Relaxed structures from a DFT study of the ligand transfer F* + GeCl4 → Cl* + GeFCl3, which hands Cl to a top Al atom (originally bonded to 5 F) on α-AlF3(01-12) at its fivefold site

They can include metastable forms and reference structures, such as a clean host or a free molecule. Learned potentials proposed many of the starting structures, and made any amorphous part.

A slab (Al48Cl4F144Ge), relaxed in r2SCAN+rVV10 with the first 56 atoms held:
197
Lattice="13.872 0 0 0.5614 13.8607 0 0 0 30" pbc="T T F"
F 6.68 0.451 6
F 13.616 0.451 6.001
F 3.353 3.916 6
F 10.285 3.914 6.001
F 6.958 7.379 6.001
F 13.898 7.383 6
F 3.633 10.847 6
F 10.57 10.849 6
F 1.965 0.369 7.363
F 8.901 0.369 7.363
F 3.991 1.794 7.396
F 10.927 1.794 7.397
F 5.574 3.834 7.363
F 12.509 3.834 7.362
F 0.663 5.26 7.395
F 7.6 5.259 7.396
F 2.246 7.3 7.363
F 9.181 7.299 7.362
F 4.272 8.725 7.396
F 11.207 8.725 7.395
F 5.854 10.765 7.363
F 12.791 10.765 7.363
F 0.944 12.19 7.396
F 7.88 12.19 7.396
Al 0.153 0.141 7.579
Al 7.089 0.141 7.579
Al 3.762 3.606 7.579
Al 10.697 3.606 7.58
Al 0.434 7.072 7.579
Al 7.37 7.071 7.579
Al 4.042 10.536 7.579
Al 10.978 10.537 7.579
Al 3.605 0.18 7.966
Al 10.541 0.18 7.967
Al 0.277 3.646 7.966
Al 7.214 3.645 7.967
Al 3.886 7.111 7.966
Al 10.822 7.111 7.965
Al 0.559 10.576 7.966
Al 7.494 10.576 7.966
F 6.93 1.913 8.076
F 13.866 1.913 8.076
F 2.002 3.298 8.083
F 8.938 3.297 8.086
F 3.603 5.378 8.076
F 10.539 5.378 8.075
F 5.611 6.763 8.085
F 12.546 6.763 8.082
F 7.211 8.843 8.075
F 14.147 8.843 8.077
F 2.283 10.227 8.084
F 9.219 10.228 8.083
F 3.883 12.308 8.076
F 10.819 12.308 8.077
F 5.891 13.693 8.084
F 12.827 13.693 8.084
F 4.143 3.338 9.418
F 0.814 6.804 9.422
F 7.748 6.805 9.423
F 4.421 10.27 9.424
F 11.358 10.267 9.419
F 1.094 13.732 9.423
F 8.029 13.733 9.422
F 11.062 3.355 9.454
F 3.293 0.603 9.616
F 10.23 0.6 9.616
F 6.914 4.074 9.616
F 13.836 4.069 9.613
F 3.572 7.536 9.615
F 10.51 7.519 9.618
F 7.179 11 9.614
F 14.119 11 9.615
F 5.458 0.598 10.877
F 12.395 0.592 10.882
F 0.676 2.011 10.874
F 7.606 2.016 10.878
F 2.131 4.062 10.864
F 9.074 4.068 10.928
F 4.276 5.483 10.877
F 11.21 5.474 10.936
F 5.736 7.53 10.876
F 12.674 7.525 10.872
F 0.949 8.945 10.879
F 7.883 8.948 10.877
F 2.412 10.993 10.878
F 9.345 10.994 10.874
F 4.558 12.412 10.884
F 11.495 12.407 10.876
Al 0.275 0.275 11.139
Al 7.211 0.277 11.137
Al 3.881 3.742 11.132
Al 0.553 7.205 11.138
Al 7.488 7.209 11.139
Al 4.163 10.672 11.14
Al 11.099 10.67 11.134
Al 10.822 3.734 11.207
Al 0.419 3.741 11.344
Al 7.355 3.747 11.35
Al 7.633 10.676 11.349
Al 3.745 0.28 11.351
Al 10.681 0.274 11.353
Al 4.024 7.21 11.35
Al 10.96 7.208 11.354
Al 0.698 10.674 11.35
F 3.496 2.044 11.613
F 10.429 2.026 11.627
F 5.598 3.421 11.601
F 12.55 3.404 11.617
F 7.097 5.512 11.616
F 14.043 5.505 11.613
F 2.271 6.887 11.612
F 9.203 6.894 11.617
F 3.775 8.974 11.616
F 10.709 8.975 11.603
F 12.816 10.349 11.61
F 5.879 10.351 11.612
F 7.381 12.438 11.612
F 14.323 12.437 11.616
F 2.554 13.815 11.613
F 9.486 13.809 11.611
F 6.901 0.741 12.873
F 13.843 0.743 12.877
F 3.564 4.209 12.863
F 7.173 7.684 12.872
F 14.121 7.676 12.873
F 3.858 11.138 12.878
F 10.791 11.132 12.869
F 10.559 4.138 12.968
F 4.135 0.011 13.072
F 0.822 3.462 13.059
F 7.738 3.466 13.063
F 4.411 6.936 13.071
F 11.361 6.968 13.066
F 1.092 10.402 13.068
F 8.02 10.4 13.068
F 11.628 13.845 13.071
F 5.722 4.116 14.345
F 2.123 0.636 14.427
F 9.049 0.631 14.438
F 4.285 2.144 14.418
F 11.187 2.105 14.429
F 12.689 4.098 14.428
F 0.947 5.609 14.381
F 7.878 5.621 14.401
F 2.402 7.56 14.436
F 9.331 7.599 14.408
F 4.547 9.072 14.411
F 11.502 9.076 14.403
F 6.01 11.028 14.43
F 12.951 11.032 14.412
F 1.228 12.539 14.411
F 8.155 12.537 14.397
Al 0.379 0.416 14.526
Al 7.309 0.415 14.521
Al 3.989 3.882 14.507
Al 0.657 7.343 14.521
Al 7.594 7.356 14.517
Al 4.267 10.81 14.526
Al 11.207 10.804 14.514
Al 10.942 3.853 14.692
Al 3.888 0.398 14.915
Al 10.821 0.378 14.912
Al 0.573 3.865 14.888
Al 7.468 3.871 14.875
Al 4.169 7.325 14.915
Al 11.1 7.338 14.897
Al 0.84 10.792 14.909
Al 7.78 10.795 14.91
F 5.687 0.08 15.101
F 12.627 0.082 15.101
F 0.252 2.062 15.134
F 7.159 2.065 15.114
F 2.369 3.543 15.069
F 9.24 3.561 15.113
F 3.865 5.521 15.134
F 10.755 5.573 15.078
F 5.969 7.024 15.094
F 12.906 7.016 15.101
F 0.53 8.992 15.125
F 7.458 8.998 15.138
F 2.64 10.485 15.098
F 9.578 10.475 15.085
F 11.073 12.44 15.119
F 4.139 12.457 15.131
F 7.103 4.297 16.445
F 10.525 0.711 16.516
F 3.605 0.816 16.499
F 0.364 4.3 16.482
F 3.892 7.745 16.5
F 10.819 7.772 16.481
F 0.552 11.209 16.492
F 7.513 11.23 16.493
Cl 11.539 3.53 17.103
Cl 9.183 5.704 18.338
Cl 8.473 2.248 18.361
Ge 9.914 3.752 18.564
Cl 10.923 3.544 20.398

A slab (Al48Cl4F144Ge), relaxed in r2SCAN+rVV10 with the first 56 atoms held:
197
Lattice="13.872 0 0 0.5614 13.8607 0 0 0 30" pbc="T T F"
F 6.68 0.451 6
F 13.616 0.451 6.001
F 3.353 3.916 6
F 10.285 3.914 6.001
F 6.958 7.379 6.001
F 13.898 7.383 6
F 3.633 10.847 6
F 10.57 10.849 6
F 1.965 0.369 7.363
F 8.901 0.369 7.363
F 3.991 1.794 7.396
F 10.927 1.794 7.397
F 5.574 3.834 7.363
F 12.509 3.834 7.362
F 0.663 5.26 7.395
F 7.6 5.259 7.396
F 2.246 7.3 7.363
F 9.181 7.299 7.362
F 4.272 8.725 7.396
F 11.207 8.725 7.395
F 5.854 10.765 7.363
F 12.791 10.765 7.363
F 0.944 12.19 7.396
F 7.88 12.19 7.396
Al 0.153 0.141 7.579
Al 7.089 0.141 7.579
Al 3.762 3.606 7.579
Al 10.697 3.606 7.58
Al 0.434 7.072 7.579
Al 7.37 7.071 7.579
Al 4.042 10.536 7.579
Al 10.978 10.537 7.579
Al 3.605 0.18 7.966
Al 10.541 0.18 7.967
Al 0.277 3.646 7.966
Al 7.214 3.645 7.967
Al 3.886 7.111 7.966
Al 10.822 7.111 7.965
Al 0.559 10.576 7.966
Al 7.494 10.576 7.966
F 6.93 1.913 8.076
F 13.866 1.913 8.076
F 2.002 3.298 8.083
F 8.938 3.297 8.086
F 3.603 5.378 8.076
F 10.539 5.378 8.075
F 5.611 6.763 8.085
F 12.546 6.763 8.082
F 7.211 8.843 8.075
F 14.147 8.843 8.077
F 2.283 10.227 8.084
F 9.219 10.228 8.083
F 3.883 12.308 8.076
F 10.819 12.308 8.077
F 5.891 13.693 8.084
F 12.827 13.693 8.084
F 4.136 3.341 9.42
F 0.809 6.805 9.425
F 7.748 6.81 9.42
F 4.42 10.273 9.426
F 11.359 10.256 9.415
F 1.104 13.73 9.418
F 8.016 13.75 9.45
F 11.062 3.351 9.453
F 3.312 0.603 9.621
F 10.217 0.62 9.601
F 6.907 4.069 9.612
F 13.835 4.067 9.615
F 3.567 7.538 9.614
F 10.51 7.518 9.619
F 7.181 10.998 9.615
F 14.119 11 9.616
F 12.403 0.592 10.847
F 11.501 12.4 10.837
F 5.469 0.607 10.935
F 0.679 2.012 10.879
F 7.603 2.013 10.918
F 2.122 4.064 10.867
F 9.072 4.063 10.917
F 4.267 5.487 10.88
F 11.206 5.471 10.934
F 5.73 7.539 10.87
F 12.67 7.522 10.88
F 0.944 8.946 10.886
F 7.886 8.951 10.876
F 2.412 10.995 10.882
F 9.349 10.99 10.873
F 4.564 12.414 10.89
Al 0.282 0.276 11.13
Al 3.872 3.746 11.136
Al 0.548 7.204 11.142
Al 7.482 7.215 11.135
Al 4.166 10.676 11.143
Al 11.099 10.665 11.126
Al 7.22 0.274 11.2
Al 10.818 3.731 11.204
Al 10.687 0.268 11.3
Al 7.344 3.753 11.337
Al 4.019 7.215 11.35
Al 0.699 10.675 11.35
Al 3.753 0.284 11.363
Al 0.415 3.742 11.353
Al 10.954 7.203 11.359
Al 7.635 10.676 11.353
F 3.485 2.047 11.616
F 10.44 2.013 11.626
F 5.585 3.431 11.596
F 12.547 3.399 11.614
F 7.086 5.522 11.594
F 14.038 5.505 11.618
F 2.266 6.89 11.613
F 9.197 6.895 11.617
F 3.77 8.978 11.616
F 10.712 8.972 11.609
F 5.88 10.347 11.616
F 12.816 10.353 11.61
F 7.385 12.427 11.622
F 14.322 12.44 11.614
F 2.557 13.813 11.612
F 9.513 13.79 11.603
F 13.839 0.742 12.868
F 3.537 4.214 12.867
F 7.165 7.697 12.867
F 14.113 7.668 12.881
F 3.858 11.142 12.881
F 10.796 11.14 12.863
F 6.981 0.675 12.959
F 7.719 3.514 13.035
F 10.566 4.132 12.965
F 11.685 13.797 13.002
F 4.135 0.016 13.082
F 0.799 3.47 13.077
F 4.407 6.943 13.071
F 11.347 6.948 13.074
F 1.086 10.402 13.072
F 8.03 10.406 13.075
F 5.69 4.173 14.331
F 2.136 0.646 14.408
F 9.125 0.669 14.393
F 11.208 2.075 14.38
F 4.277 2.166 14.43
F 0.928 5.606 14.433
F 7.873 5.644 14.368
F 2.39 7.567 14.421
F 9.326 7.6 14.408
F 4.547 9.083 14.408
F 11.497 9.065 14.398
F 6.014 11.043 14.434
F 12.946 11.032 14.417
F 1.241 12.537 14.404
F 8.199 12.534 14.44
Al 0.405 0.413 14.508
Al 3.965 3.898 14.512
F 12.664 4.077 14.462
Al 0.646 7.343 14.531
Al 7.585 7.373 14.513
Al 4.271 10.82 14.53
Al 11.205 10.788 14.505
Al 7.366 0.42 14.688
Al 10.921 3.829 14.696
Al 10.865 0.346 14.751
Al 7.439 3.909 14.831
Al 3.905 0.408 14.918
Al 0.546 3.856 14.926
Al 4.158 7.336 14.912
Al 11.085 7.319 14.906
Al 0.844 10.79 14.909
Al 7.783 10.809 14.919
F 7.106 2.136 15.016
F 9.207 3.519 15.025
F 5.68 0.081 15.113
F 12.632 0.061 15.06
F 0.248 2.04 15.142
F 2.346 3.554 15.095
F 3.834 5.538 15.139
F 10.749 5.545 15.11
F 5.961 7.035 15.094
F 12.892 7.02 15.106
F 0.525 8.994 15.135
F 7.458 9.01 15.134
F 2.64 10.487 15.101
F 9.59 10.479 15.104
F 4.133 12.463 15.136
F 11.077 12.457 15.092
F 7.139 4.33 16.416
F 10.658 0.686 16.458
F 3.584 0.823 16.497
F 0.288 4.256 16.521
F 3.871 7.764 16.492
F 10.801 7.761 16.485
F 0.541 11.23 16.485
F 7.502 11.208 16.511
Cl 7.998 0.349 17.135
Cl 11.15 3.313 17.131
Ge 9.696 1.699 17.879
Cl 8.424 3.053 18.908
Cl 10.74 0.593 19.331

A slab (Al48Cl4F144Ge), relaxed in r2SCAN+rVV10 with the first 56 atoms held:
197
Lattice="13.872 0 0 0.5614 13.8607 0 0 0 30" pbc="T T F"
F 6.68 0.451 6
F 13.616 0.451 6.001
F 3.353 3.916 6
F 10.285 3.914 6.001
F 6.958 7.379 6.001
F 13.898 7.383 6
F 3.633 10.847 6
F 10.57 10.849 6
F 1.965 0.369 7.363
F 8.901 0.369 7.363
F 3.991 1.794 7.396
F 10.927 1.794 7.397
F 5.574 3.834 7.363
F 12.509 3.834 7.362
F 0.663 5.26 7.395
F 7.6 5.259 7.396
F 2.246 7.3 7.363
F 9.181 7.299 7.362
F 4.272 8.725 7.396
F 11.207 8.725 7.395
F 5.854 10.765 7.363
F 12.791 10.765 7.363
F 0.944 12.19 7.396
F 7.88 12.19 7.396
Al 0.153 0.141 7.579
Al 7.089 0.141 7.579
Al 3.762 3.606 7.579
Al 10.697 3.606 7.58
Al 0.434 7.072 7.579
Al 7.37 7.071 7.579
Al 4.042 10.536 7.579
Al 10.978 10.537 7.579
Al 3.605 0.18 7.966
Al 10.541 0.18 7.967
Al 0.277 3.646 7.966
Al 7.214 3.645 7.967
Al 3.886 7.111 7.966
Al 10.822 7.111 7.965
Al 0.559 10.576 7.966
Al 7.494 10.576 7.966
F 6.93 1.913 8.076
F 13.866 1.913 8.076
F 2.002 3.298 8.083
F 8.938 3.297 8.086
F 3.603 5.378 8.076
F 10.539 5.378 8.075
F 5.611 6.763 8.085
F 12.546 6.763 8.082
F 7.211 8.843 8.075
F 14.147 8.843 8.077
F 2.283 10.227 8.084
F 9.219 10.228 8.083
F 3.883 12.308 8.076
F 10.819 12.308 8.077
F 5.891 13.693 8.084
F 12.827 13.693 8.084
F 4.143 3.338 9.42
F 0.814 6.803 9.421
F 7.747 6.806 9.423
F 4.419 10.27 9.424
F 11.358 10.267 9.418
F 1.095 13.732 9.423
F 8.028 13.735 9.423
F 11.062 3.353 9.451
F 3.292 0.603 9.615
F 10.229 0.604 9.615
F 6.918 4.069 9.62
F 13.84 4.071 9.614
F 3.571 7.536 9.614
F 10.507 7.524 9.615
F 7.179 10.999 9.615
F 14.119 11 9.616
F 5.457 0.597 10.877
F 12.397 0.593 10.875
F 0.679 2.012 10.878
F 7.607 2.016 10.886
F 2.135 4.064 10.871
F 9.074 4.066 10.937
F 4.277 5.482 10.879
F 11.211 5.475 10.919
F 5.735 7.531 10.872
F 12.674 7.524 10.869
F 0.948 8.945 10.88
F 7.881 8.948 10.883
F 2.41 10.992 10.881
F 9.344 10.993 10.872
F 4.556 12.411 10.883
F 11.494 12.408 10.871
Al 0.274 0.275 11.139
Al 7.211 0.277 11.14
Al 3.885 3.742 11.136
Al 0.552 7.205 11.136
Al 7.486 7.207 11.14
Al 4.162 10.672 11.141
Al 11.097 10.671 11.133
Al 10.826 3.736 11.201
Al 10.682 0.275 11.348
Al 0.423 3.742 11.344
Al 4.024 7.211 11.349
Al 10.957 7.208 11.347
Al 3.744 0.28 11.35
Al 7.355 3.746 11.36
Al 0.696 10.673 11.351
Al 7.632 10.676 11.35
F 3.494 2.043 11.613
F 10.434 2.028 11.628
F 5.598 3.42 11.605
F 12.555 3.404 11.614
F 7.095 5.511 11.615
F 14.044 5.505 11.615
F 2.27 6.886 11.609
F 9.201 6.891 11.611
F 3.774 8.974 11.616
F 10.708 8.974 11.601
F 5.878 10.352 11.613
F 12.814 10.35 11.61
F 7.382 12.438 11.613
F 14.321 12.437 11.617
F 2.552 13.814 11.613
F 9.488 13.809 11.609
F 6.895 0.738 12.875
F 13.838 0.741 12.877
F 3.58 4.207 12.873
F 7.166 7.674 12.874
F 14.118 7.672 12.871
F 3.856 11.136 12.879
F 10.787 11.137 12.865
F 10.579 4.154 12.956
F 4.13 0.005 13.07
F 0.834 3.469 13.061
F 7.715 3.471 13.079
F 4.415 6.94 13.068
F 11.354 6.957 13.057
F 1.085 10.398 13.072
F 8.021 10.405 13.07
F 11.644 13.847 13.063
F 2.115 0.626 14.425
F 9.054 0.633 14.382
F 4.269 2.14 14.403
F 11.217 2.113 14.425
F 5.727 4.098 14.439
F 12.705 4.116 14.415
F 0.952 5.611 14.425
F 7.866 5.616 14.423
F 2.398 7.57 14.403
F 9.323 7.586 14.388
F 4.544 9.075 14.421
F 11.488 9.077 14.38
F 6.007 11.029 14.424
F 12.945 11.024 14.421
F 1.215 12.534 14.413
F 8.157 12.537 14.418
Al 0.37 0.41 14.526
Al 7.314 0.415 14.523
Al 3.99 3.878 14.521
Al 0.655 7.348 14.518
Al 7.585 7.35 14.521
Al 4.265 10.812 14.528
Al 11.199 10.806 14.512
Al 10.966 3.863 14.674
Al 3.885 0.397 14.911
Al 10.813 0.385 14.895
Al 0.573 3.855 14.883
Al 7.496 3.86 14.919
Al 4.157 7.327 14.91
Al 11.087 7.342 14.882
Al 0.835 10.79 14.914
Al 7.774 10.791 14.915
F 5.683 0.087 15.093
F 12.62 0.086 15.111
F 0.251 2.061 15.128
F 7.183 2.053 15.14
F 2.365 3.546 15.092
F 9.272 3.546 15.07
F 3.849 5.525 15.121
F 10.775 5.571 15.095
F 5.956 7.027 15.101
F 12.895 7.028 15.074
F 0.532 8.988 15.136
F 7.457 8.993 15.133
F 2.636 10.489 15.099
F 9.574 10.476 15.091
F 11.069 12.445 15.108
F 4.138 12.457 15.135
F 10.468 0.729 16.486
F 3.595 0.825 16.492
F 0.329 4.261 16.491
F 7.211 4.276 16.504
F 3.847 7.732 16.492
F 10.794 7.787 16.46
F 0.547 11.206 16.498
F 7.49 11.209 16.498
Cl 11.335 3.406 17.159
Cl 13.077 6.438 18.212
Ge 12.499 4.478 18.693
Cl 0.179 3.211 19.318
Cl 11.071 4.608 20.245

A slab (Al48ClF143), relaxed in r2SCAN+rVV10 with the first 56 atoms held:
192
Lattice="13.872 0 0 0.5614 13.8607 0 0 0 30" pbc="T T F"
F 6.68 0.451 6
F 13.616 0.451 6.001
F 3.353 3.916 6
F 10.285 3.914 6.001
F 6.958 7.379 6.001
F 13.898 7.383 6
F 3.633 10.847 6
F 10.57 10.849 6
F 1.965 0.369 7.363
F 8.901 0.369 7.363
F 3.991 1.794 7.396
F 10.927 1.794 7.397
F 5.574 3.834 7.363
F 12.509 3.834 7.362
F 0.663 5.26 7.395
F 7.6 5.259 7.396
F 2.246 7.3 7.363
F 9.181 7.299 7.362
F 4.272 8.725 7.396
F 11.207 8.725 7.395
F 5.854 10.765 7.363
F 12.791 10.765 7.363
F 0.944 12.19 7.396
F 7.88 12.19 7.396
Al 0.153 0.141 7.579
Al 7.089 0.141 7.579
Al 3.762 3.606 7.579
Al 10.697 3.606 7.58
Al 0.434 7.072 7.579
Al 7.37 7.071 7.579
Al 4.042 10.536 7.579
Al 10.978 10.537 7.579
Al 3.605 0.18 7.966
Al 10.541 0.18 7.967
Al 0.277 3.646 7.966
Al 7.214 3.645 7.967
Al 3.886 7.111 7.966
Al 10.822 7.111 7.965
Al 0.559 10.576 7.966
Al 7.494 10.576 7.966
F 6.93 1.913 8.076
F 13.866 1.913 8.076
F 2.002 3.298 8.083
F 8.938 3.297 8.086
F 3.603 5.378 8.076
F 10.539 5.378 8.075
F 5.611 6.763 8.085
F 12.546 6.763 8.082
F 7.211 8.843 8.075
F 14.147 8.843 8.077
F 2.283 10.227 8.084
F 9.219 10.228 8.083
F 3.883 12.308 8.076
F 10.819 12.308 8.077
F 5.891 13.693 8.084
F 12.827 13.693 8.084
F 4.139 3.339 9.424
F 11.076 3.34 9.424
F 0.812 6.804 9.424
F 7.749 6.805 9.424
F 4.42 10.27 9.424
F 11.357 10.268 9.423
F 1.093 13.736 9.423
F 8.028 13.734 9.424
F 3.295 0.602 9.616
F 10.23 0.603 9.616
F 6.902 4.067 9.616
F 13.84 4.068 9.616
F 3.575 7.533 9.616
F 10.511 7.533 9.615
F 7.184 10.997 9.616
F 14.12 10.997 9.617
F 5.458 0.596 10.88
F 12.395 0.596 10.878
F 0.67 2.015 10.884
F 7.604 2.014 10.884
F 2.131 4.062 10.882
F 9.067 4.061 10.882
F 4.277 5.479 10.885
F 11.214 5.48 10.881
F 5.739 7.526 10.879
F 12.675 7.527 10.88
F 0.949 8.945 10.886
F 7.886 8.945 10.885
F 2.411 10.991 10.882
F 9.347 10.992 10.881
F 4.558 12.409 10.883
F 11.494 12.409 10.88
Al 0.274 0.276 11.141
Al 7.21 0.275 11.142
Al 3.882 3.74 11.142
Al 10.819 3.741 11.143
Al 0.555 7.205 11.142
Al 7.491 7.205 11.142
Al 4.164 10.67 11.142
Al 11.099 10.671 11.141
Al 3.745 0.278 11.353
Al 10.681 0.277 11.351
Al 0.418 3.744 11.354
Al 7.353 3.743 11.353
Al 4.026 7.208 11.353
Al 10.962 7.209 11.352
Al 0.698 10.674 11.354
Al 7.635 10.674 11.354
F 3.495 2.041 11.615
F 10.432 2.041 11.613
F 5.599 3.419 11.611
F 12.537 3.419 11.612
F 7.103 5.507 11.615
F 14.039 5.507 11.615
F 2.272 6.884 11.611
F 9.208 6.884 11.611
F 3.776 8.971 11.615
F 10.712 8.972 11.614
F 5.881 10.349 11.612
F 12.816 10.35 11.612
F 7.384 12.436 11.615
F 14.321 12.437 11.615
F 2.553 13.814 11.611
F 9.488 13.814 11.609
F 6.904 0.736 12.88
F 13.842 0.74 12.876
F 3.577 4.202 12.88
F 10.518 4.208 12.878
F 7.183 7.67 12.878
F 14.121 7.666 12.881
F 3.859 11.133 12.879
F 10.794 11.135 12.878
F 4.136 0.005 13.071
F 0.806 3.474 13.075
F 7.74 3.47 13.07
F 4.417 6.936 13.071
F 11.353 6.936 13.069
F 1.083 10.401 13.073
F 8.026 10.402 13.073
F 11.633 13.858 13.066
F 2.121 0.625 14.416
F 9.062 0.626 14.394
F 4.264 2.138 14.415
F 11.198 2.133 14.371
F 5.728 4.088 14.422
F 12.664 4.084 14.43
F 0.933 5.604 14.428
F 7.87 5.605 14.409
F 2.4 7.556 14.413
F 9.336 7.555 14.412
F 4.547 9.069 14.415
F 11.479 9.07 14.408
F 6.011 11.021 14.42
F 12.944 11.022 14.431
F 1.218 12.535 14.411
F 8.157 12.536 14.418
Al 0.38 0.41 14.524
Al 7.314 0.411 14.531
Al 3.985 3.875 14.53
Al 10.922 3.875 14.53
Al 0.657 7.342 14.532
Al 7.593 7.341 14.528
Al 4.268 10.806 14.529
Al 11.202 10.807 14.528
Al 3.885 0.392 14.916
Al 10.817 0.403 14.913
Al 0.556 3.855 14.924
Al 7.493 3.859 14.916
Al 4.164 7.323 14.915
Al 11.098 7.324 14.913
Al 0.84 10.789 14.919
Al 7.774 10.789 14.918
F 5.685 0.091 15.099
F 12.616 0.088 15.082
F 0.252 2.052 15.131
F 7.195 2.056 15.133
F 2.357 3.553 15.102
F 9.292 3.557 15.087
F 3.861 5.522 15.128
F 10.799 5.523 15.129
F 5.965 7.021 15.1
F 12.899 7.025 15.099
F 0.536 8.989 15.136
F 7.473 8.987 15.132
F 2.639 10.485 15.096
F 9.576 10.49 15.102
F 4.143 12.452 15.128
F 11.076 12.462 15.125
F 3.586 0.809 16.495
F 0.262 4.262 16.506
F 7.206 4.283 16.495
F 3.867 7.742 16.494
F 10.799 7.746 16.491
F 0.556 11.22 16.497
F 7.48 11.208 16.498
Cl 10.462 0.971 16.944
